Relaxed structures from a DFT study of these cases:
- C on O's site with added F near the interface of amorphous Al2O3 on amorphous InGaZnO4
- C on O's site near the interface of amorphous Al2O3 on amorphous InGaZnO4

They can include metastable forms and reference structures, such as a clean host or a free molecule. Learned potentials proposed many of the starting structures, and made any amorphous part.

A periodic cell (Al52CFGa20In20O157Zn20, charge +3), relaxed in r2SCAN:
271
Lattice="11 0 0 0 11 0 0 0 25.6374" pbc="T T T"
O 0.228 9.867 0.237
Ga 8.281 3.632 0.281
O 7.552 9.432 0.266
In 2.551 3.886 0.507
Zn 6.848 0.184 0.642
Zn 3.5 0.485 0.629
O 5.676 7.157 0.691
Ga 5.678 5.248 1.017
O 8.966 5.214 1.02
In 10.921 6.064 1.013
In 3.527 7.444 1.131
O 1.352 7.666 1.128
In 9.394 9.025 1.062
O 5.816 3.141 1.164
O 3.834 5.316 1.35
O 9.074 2.554 1.595
Zn 10.975 2.837 1.648
O 3.324 9.822 1.65
O 3.086 2.104 1.662
O 0.384 0.904 1.754
Zn 1.457 9.612 1.787
O 0.915 4.459 2.117
O 5.825 0.16 2.398
Ga 5.762 2.004 2.538
O 9.716 7.402 2.451
O 8.851 10.391 2.666
O 6.443 5.473 2.781
Zn 8.523 5.668 2.875
Ga 10.43 0.204 3.144
O 4.317 7.711 3.108
Ga 2.857 1.901 3.452
Zn 8.848 2.745 3.486
O 0.508 9.652 3.497
In 4.259 9.866 3.519
O 7.135 2.012 3.784
O 1.281 6.711 3.789
Ga 10.855 7.861 3.816
O 4.61 2.591 3.897
Zn 5.025 4.61 3.863
Ga 1.432 4.851 3.872
In 6.17 7.278 4.021
O 1.624 2.958 4.234
O 9.392 4.421 4.213
In 7.452 10.896 4.254
O 2.924 0.338 4.452
O 3.276 5.07 4.532
O 10.097 1.312 4.568
Zn 3.107 7.031 4.561
O 6.004 9.364 4.645
O 8.008 6.879 4.87
Zn 1.54 9.815 5.171
O 3.139 8.797 5.318
O 6.251 4.226 5.434
Ga 5.834 2.419 5.455
Zn 0.077 2.879 5.479
O 10.678 8.113 5.599
O 0.852 4.783 5.808
In 8.309 4.966 5.872
O 5.134 6.769 5.86
O 8.636 10.133 5.882
O 6.872 1.065 6.043
In 2.78 3.893 6.25
Zn 0.27 6.465 6.469
In 8.746 8.166 6.543
Zn 2.953 0.8 6.568
O 4.274 2.325 6.57
In 4.852 8.655 6.57
In 10.006 0.439 6.735
O 0.936 10.478 6.889
O 1.586 2.28 6.964
O 9.804 2.584 7.021
Zn 5.723 5.375 7.121
O 4.57 10.597 7.192
O 9.407 6.26 7.255
O 6.863 8.701 7.6
In 6.88 10.861 7.676
O 4.035 4.507 7.847
O 7.466 4.481 7.754
O 1.399 7.31 7.803
Ga 0.823 9.038 8.097
O 8.701 0.521 8.456
Ga 4.456 2.654 8.494
In 8.152 2.658 8.531
O 10.002 8.918 8.498
In 0.296 2.886 8.555
O 6.152 1.967 8.725
Zn 8.617 5.602 8.938
O 5.805 6.213 9.035
O 3.442 1.101 9.126
Ga 4.394 10.547 9.052
Zn 1.208 5.956 9.168
O 4.233 8.705 9.156
O 0.152 1.049 9.489
O 9.597 3.947 9.556
O 1.536 4.088 9.639
Ga 4.316 5.341 9.556
In 6.324 8.135 9.592
O 1.702 9.516 9.704
O 6.142 10.469 9.754
O 2.917 6.362 10.048
Zn 1.86 0.458 10.119
Ga 9.899 8.113 10.138
O 4.322 3.578 10.225
O 8.255 7.163 10.19
Ga 2.874 8.178 10.297
In 9.526 0.361 10.519
Zn 6.272 1.411 10.601
O 0.1 6.824 10.589
O 8.147 1.923 10.692
Ga 2.631 3.41 11.027
O 9.786 9.496 11.417
O 2.055 1.765 11.573
In 9.428 3.325 11.627
O 5.746 8.551 11.667
F 3.429 10.197 11.928
Zn 8.235 6.435 12.024
O 2.581 7.821 12.097
In 1.273 6.094 12.202
O 5.368 6.448 12.205
O 5.396 1.241 12.254
O 2.791 4.644 12.352
O 8.02 4.656 12.392
O 10.162 1.332 12.523
O 10.883 4.478 12.502
Zn 5.333 10.361 12.523
C 5.742 7.583 12.563
Ga 0.978 1.409 12.997
Ga 9.839 9.039 13.233
Ga 2.167 9.217 13.158
Zn 4.346 4.995 13.309
O 8.43 7.839 13.306
O 0.468 8.188 13.613
Ga 5.929 2.149 13.717
O 1.461 10.803 13.807
O 7.761 2.326 13.907
O 5.808 3.969 13.963
Al 7.728 4.19 14.078
Ga 6.801 8.271 14.183
O 6.313 10.08 14.181
O 0.899 2.656 14.292
Al 0.07 4.235 14.275
O 1.127 5.711 14.36
O 9.511 10.067 14.696
In 9.23 1.153 14.798
O 3.081 9.113 14.837
O 9.396 4.03 14.887
O 7.363 5.727 15.029
Al 0.632 7.257 15.149
O 3.968 5.863 15.182
O 5.276 1.494 15.354
O 5.57 7.619 15.508
Al 1.973 10.417 15.571
Al 3.691 7.633 15.677
Al 6.151 10.968 15.72
O 2.991 3.477 15.767
Al 5.708 5.734 15.813
O 10.078 7.308 15.923
Al 2.316 5.144 15.976
Al 1.337 2.537 16.066
O 2.201 1.009 16.201
O 0.564 4.245 16.248
Al 8.476 6.537 16.227
O 2.022 7.06 16.189
O 7.946 8.356 16.172
O 0.529 9.54 16.237
O 7.787 0.329 16.27
Al 9.688 9.1 16.281
O 10.445 1.9 16.383
Al 4.498 2.812 16.385
Al 9.736 3.591 16.706
O 5.637 4.185 16.751
O 5.436 9.825 16.853
Al 6.386 8.259 17.06
O 7.962 2.835 17.251
O 8.85 5.128 17.25
O 6.716 6.409 17.401
O 4.021 7.732 17.487
O 2.692 10.149 17.538
Al 7.179 4.354 17.665
Al 7.833 1.186 17.814
O 2.511 5.202 17.797
O 4.241 1.954 17.885
O 1.48 2.541 18.02
Al 4.157 9.407 17.981
Al 0.946 9.595 17.976
Al 2.589 1.065 18.088
Al 2.609 6.889 18.299
O 10.011 9.17 18.271
O 10.259 3.485 18.514
Al 1.123 4.305 18.551
O 1.278 8.026 18.626
O 6.428 0.544 18.675
Al 10.849 1.79 18.695
O 0.838 0.174 18.768
O 9.281 0.84 18.756
O 0.082 5.75 18.816
O 6.727 8.527 18.776
Al 9.42 5.04 19.199
Al 7.171 6.789 19.221
O 8.916 6.867 19.305
Al 10.658 7.416 19.261
O 7.401 4.773 19.37
Al 5.062 1.535 19.457
Al 9.41 10.297 19.597
O 4.513 9.373 19.705
O 3.306 0.857 19.815
O 3.351 6.757 19.933
Al 6.34 9.991 19.866
O 1.824 4.216 20.284
O 0.43 1.856 20.434
O 5.926 2.817 20.434
O 5.875 6.402 20.374
O 7.966 10.203 20.533
Al 0.948 0.135 20.688
Al 6.085 4.627 20.812
Al 4.766 7.759 20.77
O 2.075 9.739 20.849
O 5.511 0.383 20.903
O 9.725 4.715 20.919
Al 2.884 5.453 21.023
O 0.064 7.451 20.984
O 10.441 10.25 20.987
Al 3.726 10.512 20.972
Al 1.264 2.98 21.437
O 6.159 8.796 21.471
O 4.312 4.566 21.635
Al 6.549 1.677 21.806
Al 0.008 5.757 21.811
Al 1.646 8.13 21.761
O 1.766 6.233 22.146
O 3.567 8.177 22.053
O 8.222 2.316 22.214
Al 7.565 9.605 22.156
O 7.151 4.835 22.298
Al 8.842 4.164 22.376
O 0.942 0.417 22.497
O 2.643 2.421 22.476
O 0.368 3.919 22.596
Al 10.578 10.179 22.827
O 3.823 10.916 22.77
Al 4.082 3.355 22.918
O 6.968 0.094 23.025
O 9.036 9.036 22.968
O 5.564 2.395 23.12
O 9.737 5.894 23.085
Al 2.4 0.821 23.295
O 0.749 8.818 23.258
Al 6.557 5.72 23.718
O 4.998 6.392 23.664
Al 9.24 7.421 23.748
Al 4.118 7.862 23.675
Al 5.318 10.792 23.73
Al 8.646 1.646 23.826
O 9.957 0.472 24.154
O 9.284 3.469 24.18
O 7.551 7.13 24.211
Al 0.074 3.847 24.299
O 5.345 9.092 24.256
O 4.006 3.422 24.691
O 2.815 8.036 24.812
O 2.084 0.471 24.95
Al 5.677 2.612 25.007
Al 1.025 8.365 24.996
O 6.654 4.541 25.086
O 1.009 5.071 25.136
O 5.164 0.767 25.224
O 7.468 1.899 25.163
O 10.248 7.626 25.197
Al 6.527 8.182 25.22
O 0.547 2.516 25.352
Al 0.379 0.693 25.494

A periodic cell (Al52CFGa20In20O157Zn20, charge +3), relaxed in r2SCAN:
271
Lattice="11 0 0 0 11 0 0 0 25.6374" pbc="T T T"
O 7.568 9.482 0.216
O 0.262 9.904 0.234
Ga 8.283 3.719 0.309
In 2.565 3.915 0.513
Zn 6.944 0.252 0.659
Zn 3.555 0.49 0.651
O 5.665 7.187 0.65
In 9.401 9.071 1.032
Ga 5.683 5.299 1.054
O 8.964 5.278 1.103
In 10.933 6.108 1.121
In 3.542 7.483 1.105
O 1.361 7.703 1.145
O 5.855 3.213 1.174
O 3.832 5.353 1.356
O 3.112 2.14 1.645
O 9.072 2.602 1.593
Zn 10.965 2.861 1.623
O 3.341 9.803 1.63
O 0.432 0.946 1.751
Zn 1.464 9.645 1.817
O 0.933 4.428 2.148
O 5.827 0.238 2.347
Ga 5.757 2.067 2.537
O 9.633 7.501 2.489
O 8.81 10.568 2.465
O 6.38 5.545 2.842
Zn 8.436 5.779 2.945
Ga 10.383 0.267 3.084
O 4.263 7.685 3.117
Ga 2.829 1.907 3.421
Zn 8.823 2.824 3.475
O 0.416 9.692 3.488
In 4.263 9.848 3.525
O 1.069 6.653 3.707
O 7.124 2.061 3.807
O 4.571 2.619 3.886
Zn 4.965 4.631 3.865
Ga 1.35 4.819 3.926
Ga 10.76 7.934 3.874
In 7.388 10.884 4.098
O 9.404 4.472 4.237
O 2.888 0.296 4.287
O 1.658 2.958 4.332
Zn 2.874 7.057 4.304
In 6.005 7.285 4.274
O 10.106 1.403 4.505
O 6.039 9.352 4.464
O 3.217 5.126 4.557
O 7.911 6.793 4.93
Zn 1.535 10.039 5.089
O 2.915 8.727 5.229
Ga 5.765 2.372 5.431
O 6.185 4.194 5.453
O 8.782 10.039 5.459
Zn 0.077 2.884 5.552
O 10.644 8.064 5.675
O 6.665 0.883 5.949
O 0.853 4.816 5.895
In 8.33 4.906 5.927
In 2.79 3.848 6.246
O 5.058 6.822 6.157
In 8.661 8.17 6.423
In 9.828 0.446 6.52
O 4.197 2.219 6.572
Zn 0.232 6.478 6.565
O 0.871 10.576 6.846
Zn 2.753 0.783 6.963
O 9.711 2.573 7.005
In 3.786 8.166 7.029
O 1.494 2.367 7.069
Zn 5.737 5.287 7.136
O 4.213 10.248 7.316
O 9.377 6.288 7.36
O 7.073 8.762 7.639
In 6.418 10.769 7.623
O 7.446 4.372 7.743
O 1.669 7.487 7.713
O 4.068 4.419 7.896
O 8.471 0.378 8.175
Ga 0.931 9.2 8.152
Ga 4.413 2.548 8.511
In 8.057 2.508 8.518
In 0.16 2.986 8.61
O 6.08 1.788 8.727
O 10.179 9.095 8.743
O 3.338 1.084 9.024
Zn 8.537 5.507 9.009
Zn 1.508 6.053 9.083
O 5.978 6.04 9.184
O 4.236 8.322 9.214
Ga 3.952 10.257 9.198
In 6.398 8.061 9.427
O 2.072 9.79 9.503
O 10.971 1.175 9.601
O 9.403 3.803 9.614
Ga 4.487 5.134 9.622
O 1.521 4.125 9.655
O 5.814 10.274 9.806
In 9.401 10.965 10.039
Zn 1.711 0.604 10.091
O 3.091 6.119 10.194
Ga 9.911 7.973 10.189
O 4.33 3.416 10.294
O 0.092 6.625 10.341
O 8.227 7.143 10.259
Zn 6.191 1.12 10.626
O 8.107 1.535 10.633
Ga 3.568 7.738 10.896
Ga 2.594 3.377 11.049
O 9.804 9.421 11.394
O 2.085 1.714 11.599
In 9.31 2.953 11.655
F 3.482 9.866 11.861
In 1.048 5.798 11.998
C 5.226 7.474 12.044
Zn 7.945 6.396 12.129
O 2.235 7.662 12.142
O 5.281 1.214 12.303
O 0.021 3.894 12.315
O 5.665 6.322 12.334
O 2.721 4.566 12.45
O 8.173 4.581 12.414
O 5.802 8.5 12.562
O 10.127 1.188 12.781
Zn 5.104 10.408 12.84
Ga 0.955 1.399 12.999
Ga 2.032 9.132 13.198
Ga 9.761 9.154 13.221
O 8.37 7.888 13.303
Zn 4.294 4.853 13.363
Ga 5.928 2.123 13.724
O 0.362 8.399 13.729
O 7.748 2.267 13.825
O 1.617 10.838 13.786
O 0.27 5.795 13.922
O 5.848 3.967 13.976
Al 7.785 4.116 14.07
Al 0.03 4.069 14.151
O 1.004 2.595 14.342
Ga 6.978 8.523 14.315
O 6.367 10.257 14.307
O 9.434 10.09 14.742
In 9.291 1.204 14.831
O 3.118 9.115 14.813
O 9.418 3.773 14.903
O 7.497 5.675 15.023
Al 0.456 7.142 14.973
O 4.078 5.818 15.182
O 5.336 1.546 15.42
O 5.639 7.636 15.384
Al 3.684 7.584 15.568
Al 2.03 10.468 15.553
Al 5.816 5.717 15.716
O 1.994 6.865 15.732
O 3.092 3.49 15.804
Al 6.215 0.063 15.87
O 10.105 7.378 16.041
Al 1.425 2.56 16.084
O 0.682 4.318 16.096
Al 2.415 5.107 16.077
O 7.961 8.413 16.149
O 2.306 1.04 16.236
Al 8.514 6.572 16.254
Al 9.769 9.169 16.297
O 0.55 9.711 16.273
O 7.87 0.387 16.352
Al 4.588 2.845 16.439
O 10.559 1.917 16.511
Al 9.801 3.595 16.724
O 5.723 4.218 16.752
O 5.465 9.814 16.869
Al 6.411 8.261 17.033
O 8.925 5.142 17.234
O 8.039 2.863 17.308
O 6.788 6.446 17.354
O 3.944 7.72 17.394
O 2.751 10.187 17.576
Al 7.251 4.383 17.661
O 2.535 5.274 17.843
Al 7.902 1.23 17.89
O 4.311 2.008 17.938
O 1.577 2.617 18.033
Al 4.178 9.379 17.973
Al 1.013 9.659 17.983
Al 2.66 1.101 18.113
O 10.081 9.206 18.321
Al 2.681 6.912 18.422
O 10.354 3.547 18.517
O 1.337 8.037 18.532
Al 10.914 1.822 18.643
Al 1.173 4.336 18.643
O 6.464 0.559 18.67
O 0.901 0.232 18.784
O 9.341 0.889 18.82
O 0.144 5.794 18.848
O 6.739 8.527 18.759
Al 9.479 5.087 19.198
Al 7.215 6.811 19.218
Al 10.701 7.475 19.223
O 8.962 6.904 19.267
O 7.452 4.822 19.36
Al 5.113 1.554 19.495
Al 9.466 10.335 19.63
O 4.546 9.368 19.701
O 3.357 0.885 19.843
Al 6.374 10 19.859
O 3.416 6.782 20.004
O 1.871 4.27 20.345
O 0.482 1.921 20.421
O 5.92 6.424 20.372
O 5.997 2.838 20.453
O 8.003 10.201 20.523
Al 0.987 0.202 20.698
Al 6.136 4.652 20.824
Al 4.833 7.786 20.822
O 2.089 9.779 20.837
O 5.564 0.393 20.905
O 9.764 4.765 20.919
O 0.122 7.511 20.95
O 10.479 10.32 21.022
Al 3.757 10.517 20.982
Al 2.93 5.49 21.105
Al 1.285 3.016 21.477
O 6.209 8.814 21.479
O 4.364 4.586 21.649
Al 6.605 1.696 21.836
Al 0.039 5.824 21.805
Al 1.667 8.197 21.778
O 3.597 8.268 22.055
O 8.275 2.363 22.241
O 1.793 6.3 22.18
Al 7.603 9.645 22.164
O 7.194 4.876 22.306
Al 8.89 4.223 22.39
O 0.988 0.48 22.507
O 2.674 2.475 22.503
O 0.385 3.974 22.62
Al 10.612 10.242 22.85
O 3.861 10.966 22.769
Al 4.128 3.382 22.935
O 6.992 0.127 23.02
O 9.072 9.087 22.983
O 5.605 2.426 23.13
O 9.763 5.963 23.068
Al 2.446 0.869 23.311
O 0.769 8.869 23.268
O 5.023 6.452 23.581
Al 6.576 5.769 23.718
Al 4.132 7.914 23.676
Al 5.348 10.841 23.747
Al 9.261 7.472 23.764
Al 8.71 1.731 23.862
O 10 0.531 24.169
O 9.312 3.549 24.212
O 7.568 7.179 24.207
Al 0.102 3.915 24.328
O 5.347 9.138 24.261
O 4.045 3.474 24.7
O 2.814 8.042 24.797
O 2.135 0.508 24.962
Al 5.708 2.653 25.021
Al 1.032 8.388 25.01
O 6.675 4.609 25.096
O 5.199 0.818 25.232
O 7.5 1.959 25.168
O 1.004 5.132 25.196
O 10.264 7.651 25.216
Al 6.538 8.23 25.214
O 0.59 2.558 25.342
Al 0.434 0.728 25.5

A periodic cell (Al52CFGa20In20O157Zn20, charge +3), relaxed in r2SCAN:
271
Lattice="11 0 0 0 11 0 0 0 25.6374" pbc="T T T"
O 7.566 9.484 0.242
O 0.242 9.899 0.244
Ga 8.276 3.68 0.31
In 2.567 3.922 0.525
Zn 6.875 0.232 0.668
Zn 3.54 0.495 0.663
O 5.667 7.191 0.654
O 8.961 5.246 1.072
Ga 5.692 5.304 1.066
In 10.921 6.094 1.06
In 3.553 7.494 1.138
O 1.361 7.694 1.146
In 9.394 9.061 1.055
O 5.863 3.211 1.194
O 3.839 5.362 1.359
O 9.079 2.572 1.605
Zn 10.973 2.861 1.635
O 3.124 2.135 1.672
O 3.343 9.835 1.697
O 0.423 0.94 1.754
Zn 1.471 9.64 1.797
O 0.931 4.455 2.112
O 5.823 0.242 2.373
O 9.659 7.452 2.466
Ga 5.768 2.066 2.563
O 8.838 10.475 2.598
O 6.417 5.564 2.847
Zn 8.455 5.737 2.922
Ga 10.414 0.255 3.105
O 4.34 7.711 3.135
Ga 2.865 1.911 3.455
Zn 8.848 2.798 3.491
O 0.449 9.675 3.469
In 4.28 9.867 3.587
O 7.139 2.064 3.827
O 1.156 6.663 3.755
Ga 10.804 7.897 3.823
O 4.603 2.623 3.925
Zn 5.03 4.652 3.899
Ga 1.387 4.811 3.887
O 1.603 2.937 4.24
O 9.404 4.465 4.215
In 7.458 10.932 4.205
In 6.093 7.342 4.303
Zn 2.993 7.026 4.362
O 2.913 0.346 4.451
O 3.246 5.08 4.517
O 6.073 9.422 4.54
O 10.082 1.309 4.568
O 7.972 6.834 4.99
Zn 1.49 9.937 5.108
O 2.966 8.746 5.218
Ga 5.81 2.429 5.489
Zn 0.102 2.834 5.521
O 6.225 4.245 5.493
O 10.686 8.121 5.616
O 0.88 4.781 5.84
In 8.359 4.92 5.924
O 8.598 10.091 5.865
O 6.81 1.038 6.064
O 5 6.816 6.084
In 2.8 3.888 6.252
Zn 0.353 6.497 6.428
Zn 2.935 0.779 6.637
O 4.247 2.307 6.596
In 8.79 8.102 6.593
In 9.951 0.43 6.714
O 0.923 10.513 6.872
O 1.563 2.299 6.982
O 9.758 2.577 7.002
In 3.901 8.263 7.017
O 4.398 10.346 7.138
Zn 5.737 5.368 7.206
O 9.562 6.185 7.304
In 6.859 10.594 7.477
O 1.714 7.453 7.647
O 7.043 8.538 7.7
O 7.486 4.489 7.782
O 3.994 4.505 7.901
Ga 0.854 9.09 8.087
O 8.61 0.446 8.39
In 8.065 2.575 8.491
Ga 4.388 2.661 8.542
O 10.067 8.852 8.462
In 0.249 2.893 8.565
O 6.071 2.005 8.772
O 3.401 1.049 9.046
Zn 8.707 5.528 8.97
Zn 1.338 6 9.011
Ga 4.41 10.527 8.988
O 5.768 6.158 9.127
O 4.183 8.649 9.19
O 0.118 1.008 9.423
O 9.533 3.819 9.557
O 1.517 4.128 9.61
Ga 4.283 5.3 9.649
In 6.354 8.074 9.592
O 1.678 9.488 9.726
O 6.133 10.409 9.653
Zn 1.832 0.441 10.076
O 2.903 6.386 10.095
Ga 9.886 8.05 10.098
O 8.28 7.077 10.22
O 4.212 3.552 10.299
In 9.485 0.272 10.415
O 0.108 6.735 10.398
Ga 2.865 8.215 10.454
Zn 6.224 1.3 10.569
O 8.092 1.798 10.67
Ga 2.503 3.403 11.085
O 9.733 9.434 11.349
O 2.062 1.697 11.541
In 9.363 3.153 11.611
O 5.743 8.507 11.654
F 3.437 10.008 11.783
In 1.157 5.939 12.025
Zn 8.295 6.447 12.09
O 5.339 1.17 12.23
O 5.322 6.417 12.224
O 2.45 7.731 12.186
O 0.114 3.932 12.293
O 8.179 4.658 12.44
O 10.137 1.125 12.494
O 2.731 4.616 12.458
Zn 5.269 10.305 12.543
C 5.723 7.547 12.562
Ga 0.94 1.355 12.933
Ga 2.096 9.165 13.231
Ga 9.768 9.167 13.203
Zn 4.348 4.948 13.335
O 8.413 7.894 13.323
Ga 5.934 2.091 13.66
O 0.389 8.404 13.662
O 7.767 2.262 13.802
O 1.602 10.845 13.798
O 5.848 3.918 13.897
O 0.177 5.836 13.86
Al 0.02 4.097 14.143
Al 7.732 4.135 14.069
Ga 6.775 8.268 14.174
O 6.289 10.069 14.18
O 0.824 2.494 14.322
O 9.487 10.137 14.716
In 9.28 1.22 14.817
O 9.383 3.809 14.889
Al 0.439 7.156 14.932
O 3.1 9.118 14.868
O 7.418 5.704 15.027
O 4.072 5.793 15.217
O 5.313 1.484 15.337
O 5.581 7.62 15.529
Al 3.65 7.571 15.601
Al 2.007 10.459 15.573
O 1.973 6.832 15.668
Al 6.174 10.962 15.721
O 3.068 3.448 15.76
Al 5.776 5.748 15.843
Al 1.384 2.547 16.049
O 0.688 4.312 15.993
Al 2.42 5.082 16.048
O 10.104 7.369 16.013
O 2.264 1.038 16.232
Al 8.505 6.576 16.235
O 7.975 8.393 16.172
O 7.797 0.364 16.276
Al 9.74 9.157 16.276
O 0.529 9.688 16.276
Al 4.573 2.788 16.381
O 10.513 1.92 16.508
Al 9.738 3.583 16.713
O 5.704 4.173 16.747
O 5.452 9.818 16.864
Al 6.441 8.293 17.048
O 8.888 5.138 17.222
O 8.012 2.84 17.287
O 6.749 6.425 17.398
O 3.861 7.719 17.42
O 2.724 10.193 17.582
Al 7.226 4.357 17.675
Al 7.851 1.188 17.831
O 2.492 5.264 17.82
O 4.296 1.978 17.901
O 1.541 2.619 18.011
Al 4.155 9.376 17.963
Al 0.982 9.649 17.989
Al 2.633 1.101 18.1
O 10.057 9.193 18.329
Al 2.634 6.894 18.44
O 10.324 3.548 18.497
O 1.301 8.03 18.547
Al 10.875 1.815 18.624
O 6.449 0.547 18.685
Al 1.154 4.324 18.653
O 0.869 0.23 18.776
O 9.301 0.866 18.772
O 6.729 8.528 18.776
O 0.125 5.785 18.861
Al 9.455 5.078 19.205
Al 7.191 6.801 19.224
Al 10.67 7.471 19.234
O 8.938 6.888 19.278
O 7.438 4.798 19.371
Al 5.092 1.548 19.477
Al 9.437 10.333 19.623
O 4.525 9.366 19.698
O 3.332 0.895 19.835
Al 6.352 10.003 19.865
O 3.39 6.765 20.012
O 1.865 4.255 20.345
O 0.451 1.921 20.407
O 5.962 2.835 20.449
O 5.898 6.415 20.378
O 7.981 10.206 20.532
Al 0.962 0.201 20.687
Al 6.114 4.644 20.833
Al 4.81 7.783 20.822
O 2.07 9.78 20.836
O 5.534 0.392 20.909
O 9.745 4.753 20.923
O 0.098 7.505 20.961
O 10.455 10.321 21.016
Al 3.736 10.525 20.974
Al 2.912 5.479 21.12
Al 1.268 2.999 21.473
O 6.185 8.813 21.485
O 4.346 4.581 21.669
Al 6.58 1.694 21.827
Al 0.019 5.814 21.81
Al 1.651 8.192 21.778
O 3.575 8.257 22.061
O 8.25 2.355 22.235
O 1.77 6.291 22.186
Al 7.584 9.639 22.166
O 7.175 4.87 22.313
Al 8.87 4.209 22.394
O 0.966 0.484 22.5
O 2.656 2.465 22.509
O 0.37 3.96 22.612
Al 10.595 10.239 22.843
O 3.84 10.957 22.771
Al 4.109 3.369 22.945
O 6.983 0.128 23.023
O 9.057 9.081 22.981
O 5.587 2.412 23.136
O 9.746 5.95 23.075
Al 2.425 0.857 23.314
O 0.762 8.873 23.271
O 5.014 6.46 23.591
Al 6.562 5.765 23.726
Al 4.126 7.924 23.684
Al 5.333 10.85 23.741
Al 9.25 7.466 23.761
Al 8.681 1.708 23.853
O 9.983 0.52 24.167
O 9.302 3.525 24.206
O 7.56 7.175 24.215
Al 0.093 3.89 24.319
O 5.35 9.147 24.264
O 4.032 3.463 24.712
O 2.821 8.074 24.822
O 2.119 0.49 24.968
Al 5.7 2.66 25.032
Al 1.031 8.393 25.011
O 6.656 4.596 25.097
O 5.181 0.817 25.236
O 7.485 1.95 25.174
O 1.01 5.116 25.162
O 10.259 7.652 25.21
Al 6.537 8.234 25.218
O 0.58 2.546 25.348
Al 0.414 0.722 25.502
